Relaxed structures from a DFT study of a vacancy of Ga next to a vacancy of P in GaP (F-43m)

They can include metastable forms, forms that only their symmetry keeps from distorting, and reference structures, such as a clean host or a free molecule. Many lattices were held, and may come from another functional. Learned potentials proposed many of the starting structures, and made any amorphous part.

A supercell with the defect (107 Ga and 107 P atoms, charge +1, net moment 1 μB), relaxed in HSE06:
214
Lattice="0 0 16.3558 0 16.3559 0 -16.3559 0 0" pbc="T T T"
Ga -10.899 0.001 0.001
Ga -5.456 0.004 0.002
Ga -13.617 2.732 0.001
Ga -2.718 2.719 0.002
Ga -10.919 5.443 0.004
Ga -8.204 8.162 -0.001
Ga -10.931 10.879 0.025
Ga -5.494 10.887 0.017
Ga -13.602 13.646 0.005
Ga -8.192 13.62 0.006
Ga -2.711 13.677 0.013
Ga -16.247 5.453 0.072
Ga -13.691 8.075 0.124
P -1.341 4.073 1.342
P -4.101 12.284 1.338
P -14.985 1.367 1.365
P -9.548 1.368 1.368
P -4.091 1.364 1.362
P -12.287 4.105 1.373
P -6.825 4.08 1.372
P -9.555 6.811 1.368
P -4.099 6.785 1.399
P -12.3 9.523 1.381
P -6.844 9.537 1.367
P -14.957 12.27 1.422
P -9.556 12.258 1.366
P -12.257 14.998 1.375
P -6.829 14.998 1.358
P -1.36 15.022 1.366
P -15.181 6.919 1.503
Ga -13.629 0.005 2.731
Ga -8.19 0.006 2.732
Ga -2.732 0.018 2.737
Ga -16.346 2.729 2.737
Ga -10.919 2.742 2.723
Ga -5.446 2.728 2.728
Ga -2.652 5.435 2.724
Ga -13.705 5.523 2.663
Ga -8.191 5.454 2.728
Ga -10.93 8.166 2.738
Ga -5.488 8.188 2.716
Ga -8.204 10.905 2.741
Ga -10.918 13.611 2.74
Ga -5.485 13.661 2.745
Ga -0.01 13.665 2.717
Ga -13.69 10.78 2.829
Ga -2.992 11.205 3.046
P -15.18 9.402 3.984
P -12.263 1.363 4.091
P -6.816 1.368 4.09
P -1.358 1.364 4.093
P -14.974 4.091 4.078
P -9.55 4.096 4.091
P -4.07 4.098 4.083
P -12.307 6.819 4.084
P -6.813 6.814 4.09
P -1.328 6.809 4.093
P -9.555 9.536 4.093
P -4.099 9.504 4.118
P -12.29 12.243 4.087
P -6.82 12.263 4.092
P -1.301 12.286 4.146
P -14.987 14.989 4.094
P -9.546 14.986 4.09
P -4.088 14.996 4.095
Ga -13.626 2.732 5.446
Ga -8.183 2.736 5.45
Ga -16.314 5.456 5.447
Ga -10.932 5.468 5.436
Ga -5.436 5.456 5.448
Ga -13.705 8.241 5.38
Ga -8.191 8.176 5.45
Ga -16.348 0.004 5.454
Ga -10.902 0.003 5.454
Ga -5.457 0.009 5.458
Ga -2.716 2.732 5.454
Ga -2.651 8.18 5.467
Ga -16.246 10.832 5.451
Ga -10.919 10.9 5.461
Ga -5.479 10.913 5.487
Ga -13.621 13.619 5.46
Ga -8.186 13.633 5.46
Ga -2.727 13.659 5.487
P -14.986 1.365 6.814
P -9.537 1.366 6.814
P -4.087 1.369 6.814
P -12.266 4.09 6.814
P -6.809 4.096 6.807
P -1.353 4.097 6.807
P -14.974 6.825 6.811
P -9.55 6.813 6.808
P -4.07 6.821 6.804
P -12.287 9.531 6.798
P -6.825 9.531 6.824
P -1.34 9.562 6.83
P -14.987 12.275 6.829
P -9.544 12.265 6.816
P -4.087 12.268 6.823
P -12.263 14.995 6.815
P -6.816 14.995 6.816
P -1.352 15.005 6.83
Ga -13.625 0.002 8.177
Ga -8.18 0.004 8.179
Ga -2.728 0.009 8.182
Ga -16.347 2.731 8.173
Ga -10.904 2.73 8.174
Ga -5.454 2.73 8.174
Ga -2.716 5.449 8.172
Ga -13.626 5.458 8.171
Ga -8.183 5.454 8.168
Ga -16.346 8.166 8.174
Ga -10.919 8.18 8.162
Ga -5.445 8.175 8.175
Ga -13.617 10.903 8.172
Ga -8.187 10.906 8.183
Ga -2.718 10.902 8.184
Ga -16.346 13.63 8.184
Ga -10.903 13.632 8.18
Ga -5.457 13.634 8.182
P -12.263 1.364 9.54
P -6.813 1.364 9.539
P -1.358 1.366 9.537
P -14.986 4.09 9.539
P -9.537 4.09 9.537
P -4.087 4.09 9.535
P -12.263 6.813 9.54
P -6.815 6.814 9.535
P -1.358 6.81 9.54
P -14.985 9.538 9.536
P -9.548 9.536 9.535
P -4.091 9.542 9.54
P -12.262 12.265 9.544
P -6.817 12.267 9.543
P -1.362 12.271 9.543
P -14.987 14.994 9.544
P -9.539 14.993 9.542
P -4.089 14.995 9.541
Ga -16.347 0.006 10.898
Ga -10.902 0.001 10.903
Ga -5.454 0.001 10.903
Ga -13.625 2.727 10.902
Ga -8.18 2.725 10.9
Ga -2.728 2.722 10.895
Ga -10.902 5.45 10.901
Ga -5.457 5.445 10.895
Ga -16.348 5.45 10.899
Ga -13.629 8.172 10.898
Ga -8.19 8.171 10.898
Ga -2.732 8.166 10.886
Ga -16.341 10.908 10.885
Ga -10.899 10.903 10.902
Ga -5.456 10.902 10.9
Ga -13.621 13.631 10.902
Ga -8.18 13.63 10.906
Ga -2.725 13.631 10.899
P -1.36 9.537 12.238
P -14.988 1.359 12.265
P -9.539 1.361 12.266
P -4.089 1.362 12.265
P -12.263 4.089 12.265
P -6.816 4.087 12.265
P -1.352 4.074 12.254
P -14.987 6.81 12.27
P -9.546 6.814 12.273
P -4.088 6.809 12.263
P -12.257 9.528 12.262
P -6.829 9.546 12.262
P -14.988 12.26 12.268
P -9.54 12.265 12.271
P -4.092 12.267 12.267
P -12.263 14.99 12.269
P -6.814 14.991 12.269
P -1.369 15.001 12.259
Ga -13.621 0.002 13.629
Ga -2.726 0.005 13.629
Ga -16.347 2.72 13.63
Ga -10.903 2.724 13.628
Ga -5.457 2.721 13.625
Ga -13.621 5.444 13.641
Ga -8.186 5.443 13.626
Ga -2.727 5.417 13.601
Ga -10.919 8.165 13.649
Ga -5.485 8.159 13.598
Ga -0.01 8.187 13.595
Ga -13.602 10.899 13.613
Ga -8.192 10.897 13.639
Ga -2.711 10.891 13.583
Ga -10.903 13.628 13.632
Ga -5.456 13.628 13.632
Ga -16.337 13.659 13.6
Ga -8.18 16.354 13.629
P -12.262 1.359 14.994
P -6.817 1.361 14.992
P -1.362 1.361 14.988
P -14.987 4.075 14.984
P -9.544 4.088 14.995
P -4.087 4.08 14.992
P -12.29 6.817 15.017
P -6.82 6.811 14.996
P -1.302 6.759 14.974
P -14.957 9.481 14.99
P -9.556 9.538 15.002
P -4.101 9.566 14.976
P -12.265 12.26 15
P -6.816 12.263 14.997
P -1.391 12.282 14.978
P -14.988 14.992 14.999
P -9.54 14.989 14.995
P -4.092 14.993 14.992
Ga -2.992 7.859 16.055
Ga -16.042 11.183 16.077
Ga -5.479 5.417 16.346
Ga -16.342 0.019 16.352
Ga -8.187 2.721 16.354
